Relaxed structures: InAs/In0.125Al0.5Ga0.375As0.25Sb0.75 on InAs(001)

Each layer is strained to the substrate's lattice, and an alloy is one quasirandom cell.

A superlattice of the two layers (Al10As30Ga11In27Sb18), relaxed in r2SCAN:
96
Lattice="8.6069 0 0 0 8.6069 0 0 0 36.407" pbc="T T T"
In 0.001 4.329 0.69
In 4.297 4.317 0.714
In 4.299 -0.001 0.805
In 0.001 8.582 0.839
As 2.144 4.316 2.248
As 6.459 4.314 2.241
As 2.158 8.596 2.332
As 6.445 8.6 2.327
In 2.149 2.174 3.804
In 6.457 2.175 3.803
In 2.153 6.433 3.828
In 6.451 6.434 3.82
As 4.303 2.159 5.326
As 8.606 2.159 5.332
As 4.305 6.444 5.345
As 8.604 6.446 5.343
In 0 0.001 6.859
In 4.305 0.003 6.855
In 0 4.3 6.869
In 4.305 4.296 6.864
As 2.156 4.299 8.38
As 6.452 4.299 8.383
As 2.155 8.606 8.388
As 6.454 8.606 8.389
In 2.159 2.157 9.91
In 6.452 2.156 9.912
In 2.16 6.444 9.908
In 6.45 6.445 9.911
As 0.003 2.175 11.424
As 4.305 2.164 11.444
As 0.003 6.425 11.422
As 4.304 6.44 11.446
In 4.304 0 12.948
In 0.006 8.604 12.891
In 0.003 4.3 12.996
In 4.307 4.3 13
As 2.129 0.005 14.433
As 6.485 0.002 14.423
As 2.154 4.299 14.537
As 6.459 4.301 14.537
In 2.127 2.104 16.019
In 6.487 2.099 16.007
In 2.127 6.503 15.999
In 6.488 6.508 15.999
As 4.312 2.012 17.5
As 4.307 6.599 17.478
As 8.605 2.116 17.599
As 0.005 6.49 17.582
In 4.326 4.315 18.8
Ga 8.604 4.311 18.84
Al 0.005 8.597 18.96
Ga 4.302 8.597 18.953
As 2.149 8.604 20.318
As 6.462 8.582 20.308
Sb 2.081 4.313 20.4
Sb 6.545 4.326 20.447
Ga 2.142 2.037 21.766
Al 6.467 1.992 21.752
Ga 2.13 6.58 21.787
Ga 6.481 6.604 21.84
Sb 0.002 2.084 23.305
Sb 4.302 2.104 23.285
Sb 4.282 6.512 23.328
Sb 0.027 6.523 23.397
Ga 4.314 4.293 24.778
Al 8.591 4.26 24.827
Al 4.211 0.026 24.929
Al 0.11 0.051 24.969
As 2.169 0.124 26.329
Sb 2.18 4.193 26.33
Sb 6.456 0.024 26.382
Sb 6.421 4.272 26.406
In 2.13 6.563 27.819
Al 2.243 2.024 27.91
Al 6.465 6.481 27.904
Al 6.35 2.11 28.001
As 4.275 1.988 29.366
Sb 0.015 2.112 29.435
Sb 8.543 6.506 29.529
Sb 4.357 6.577 29.454
In 4.285 4.173 30.838
Ga 0.008 4.286 30.927
Ga 4.305 0.094 31.016
Al 8.593 0.038 31.114
As 2.163 0.043 32.414
As 6.433 0.05 32.427
Sb 2.082 4.294 32.507
Sb 6.517 4.281 32.488
Ga 6.439 6.587 33.847
Ga 2.128 2.039 33.918
Al 6.462 2.032 33.92
Ga 2.164 6.599 33.857
Sb 4.288 2.115 35.422
Sb 4.304 6.508 35.392
Sb 8.604 6.531 35.373
Sb 8.606 2.082 35.458
